Relaxed structures from a DFT study of these cases:
- the reaction ZnCl2* + PEt3(g) → ZnCl2(PEt3)* at a top Zn atom (originally bonded to 3 O) on bare wurtzite ZnO(10-10)
- the reaction ZnCl2(PEt3)* + 2 H* (on O) → Zn vacancy holding 2 H + ZnCl2(PEt3)(g) at a top Zn atom (originally bonded to 3 O) on bare wurtzite ZnO(10-10)
- the reaction Zn* + 2 HCl(g) + PEt3(g) → Zn vacancy holding 2 H + ZnCl2(PEt3)(g) at a top Zn atom (originally bonded to 3 O) on bare wurtzite ZnO(10-10)
- the etch reaction ZnO(s) + 2 HCl(g) + PEt3(g) → ZnCl2(PEt3)(g) + H2O(g) of bulk ZnO (P63mc)
- a top Zn atom (originally bonded to 3 O) carrying 2 Cl (the surface has 2 H on its O atoms) on bare wurtzite ZnO(10-10)
- a top Zn atom (originally bonded to 3 O) carrying 2 Cl and 1 PEt3 (the surface has 2 H on its O atoms) on bare wurtzite ZnO(10-10)

They can include metastable forms and reference structures, such as a clean host or a free molecule. Learned potentials proposed many of the starting structures, and made any amorphous part.

A slab (C6Cl2H17O64PZn64), relaxed in r2SCAN+rVV10 with the first 64 atoms held:
154
Lattice="12.232 0 0 -5.4269 10.9622 0 0 0 30" pbc="T T F"
O 2.527 0.332 6
O 8.643 0.332 6
O 4.228 3.072 6
O 10.344 3.072 6
O -0.187 5.813 6
O 5.929 5.813 6
O 1.514 8.554 6
O 7.63 8.554 6
Zn 0.992 1.289 6.344
Zn 7.108 1.289 6.344
Zn 2.693 4.03 6.344
Zn 8.809 4.03 6.344
Zn -1.722 6.77 6.344
Zn 4.394 6.77 6.344
Zn -0.02 9.511 6.344
Zn 6.096 9.511 6.344
Zn 3.892 1.382 6.815
Zn 10.008 1.382 6.815
Zn -0.522 4.123 6.815
Zn 5.593 4.123 6.815
Zn 1.179 6.863 6.815
Zn 7.295 6.863 6.815
Zn -3.236 9.604 6.815
Zn 2.88 9.604 6.815
O 5.562 0.35 6.964
O 11.678 0.35 6.964
O 1.147 3.091 6.964
O 7.263 3.091 6.964
O 2.848 5.832 6.964
O 8.964 5.832 6.964
O -1.566 8.572 6.964
O 4.55 8.572 6.964
O 3.349 1.715 8.765
O 9.465 1.715 8.765
O -1.066 4.455 8.765
O 5.05 4.455 8.765
O 0.635 7.196 8.765
O 6.751 7.196 8.765
O -3.779 9.936 8.765
O 2.336 9.936 8.765
Zn 6.102 0.01 8.878
Zn 12.218 0.01 8.878
Zn 1.687 2.75 8.878
Zn 7.803 2.75 8.878
Zn 3.389 5.491 8.878
Zn 9.505 5.491 8.878
Zn -1.026 8.231 8.878
Zn 5.09 8.231 8.878
Zn 3.021 0.02 9.675
Zn 9.136 0.02 9.675
Zn 4.722 2.76 9.675
Zn 10.838 2.76 9.675
Zn 0.307 5.501 9.675
Zn 6.423 5.501 9.675
Zn 2.008 8.242 9.675
Zn 8.124 8.242 9.675
O 0.285 1.722 9.758
O 6.401 1.722 9.758
O 1.986 4.463 9.758
O 8.102 4.463 9.758
O -2.428 7.203 9.758
O 3.688 7.203 9.758
O -0.727 9.944 9.758
O 5.389 9.944 9.758
O 8.603 0.344 11.549
O 4.157 3.074 11.547
O 2.527 0.329 11.575
Zn 0.862 1.376 11.63
Zn 6.913 1.35 11.607
O 10.316 3.079 11.558
Zn 8.661 4.15 11.596
O -0.225 5.829 11.565
O 5.905 5.86 11.553
Zn -1.912 6.873 11.647
Zn 4.219 6.878 11.643
O 1.493 8.6 11.575
O 7.618 8.551 11.553
Zn 5.949 9.576 11.617
Zn 2.496 4.14 11.657
Zn -0.201 9.636 11.654
Zn 10.048 1.329 12.394
O 7.214 3.113 12.403
Zn -0.525 4.115 12.443
Zn 5.529 4.148 12.411
Zn 1.163 6.886 12.443
O 11.701 0.313 12.533
Zn 3.889 1.392 12.506
Zn 7.299 6.894 12.538
Zn -3.253 9.57 12.527
Zn 2.891 9.627 12.496
O 5.574 0.36 12.613
O 1.133 3.071 12.579
O 2.827 5.847 12.562
O 8.958 5.8 12.573
O -1.551 8.556 12.554
O 4.555 8.587 12.57
Zn 7.83 2.726 14.165
O 9.488 1.701 14.262
O 5.028 4.417 14.299
Zn 0.122 0.001 14.397
O 3.404 1.711 14.424
O -1.125 4.477 14.357
O 6.782 7.135 14.394
O 0.582 7.219 14.371
Zn 5.142 8.106 14.425
O -3.734 9.909 14.369
O 2.368 9.99 14.401
Zn 1.705 2.713 14.533
Zn 3.393 5.496 14.521
Zn 9.398 5.457 14.488
Zn -1.094 8.283 14.494
Zn 6.103 0.066 14.554
Zn -1.22 2.645 14.931
Zn 0.465 5.393 14.922
Zn 6.539 5.385 14.958
Zn 2.142 8.169 14.957
Zn -2.25 10.835 15.001
H -3.326 7.706 15.17
Zn 9.13 0.089 15.305
O 0.291 1.672 15.321
O 6.531 1.828 15.336
Zn 4.769 2.75 15.294
O 1.991 4.444 15.297
O -2.509 7.189 15.289
O 3.691 7.224 15.313
O 5.378 9.95 15.302
O 8.049 4.284 15.366
O -0.656 9.938 15.363
H 5.658 9.813 16.215
Zn 7.338 2.831 16.842
H -1.777 3.646 16.954
H 8.261 6.155 17.211
H -1.667 5.367 17.325
Cl 8.859 0.9 17.416
Cl 4.931 3.447 17.473
C -1.511 4.366 17.735
H 6.669 6.016 17.948
H -0.451 4.235 17.96
C 7.744 5.964 18.156
P 8.069 4.214 18.581
H 7.895 7.997 18.855
C 9.854 4.11 18.963
C 8.151 6.995 19.203
H 10.032 3.101 19.344
H -3.005 6.982 19.379
H 6.659 1.855 19.802
H -2.145 4.812 19.769
H 6.209 4.292 20.057
C 7.228 3.915 20.174
H 7.644 6.835 20.156
C 7.205 2.434 20.548
H 8.211 2.018 20.621
H 7.717 4.513 20.949
H 6.715 2.293 21.512

A molecule (C6Cl2H15PZn), relaxed in r2SCAN+rVV10:
25
C6Cl2H15PZn
Zn -0.91 -1.601 2.008
Cl 0.522 -2.956 2.839
Cl -2.969 -1.142 2.447
P -0.246 -0.198 0.254
C 1.542 -0.15 -0.108
C 2.071 -1.509 -0.56
C -1.09 -0.63 -1.309
C -0.765 0.257 -2.507
C -0.744 1.518 0.627
C -0.224 1.989 1.983
H 2.035 0.156 0.818
H 1.739 0.629 -0.851
H 3.152 -1.467 -0.7
H 1.858 -2.276 0.187
H 1.627 -1.818 -1.507
H -0.847 -1.674 -1.52
H -2.158 -0.61 -1.076
H -1.039 1.296 -2.326
H -1.318 -0.081 -3.385
H 0.297 0.225 -2.755
H -0.405 2.177 -0.177
H -1.837 1.519 0.623
H -0.598 1.353 2.787
H 0.866 1.986 2.024
H -0.559 3.006 2.185

A molecule (C6Cl2H15PZn), relaxed in r2SCAN+rVV10:
25
C6Cl2H15PZn
Zn -1.102 -2.673 -0.698
Cl -2.81 -2.429 -1.982
Cl 0.104 -4.328 -0.076
P -0.41 -0.557 0.035
C -1.776 0.367 0.822
C -1.496 1.796 1.277
C 1.027 -0.574 1.173
C 1.916 0.666 1.197
C 0.076 0.411 -1.434
C 1.098 -0.337 -2.288
H -2.115 -0.246 1.662
H -2.585 0.336 0.086
H -2.415 2.261 1.634
H -0.777 1.822 2.095
H -1.11 2.413 0.465
H 0.614 -0.785 2.165
H 1.607 -1.46 0.906
H 1.365 1.569 1.459
H 2.713 0.537 1.932
H 2.39 0.835 0.23
H 0.455 1.389 -1.126
H -0.845 0.576 -1.999
H 0.685 -1.278 -2.658
H 2.004 -0.572 -1.726
H 1.387 0.262 -3.151
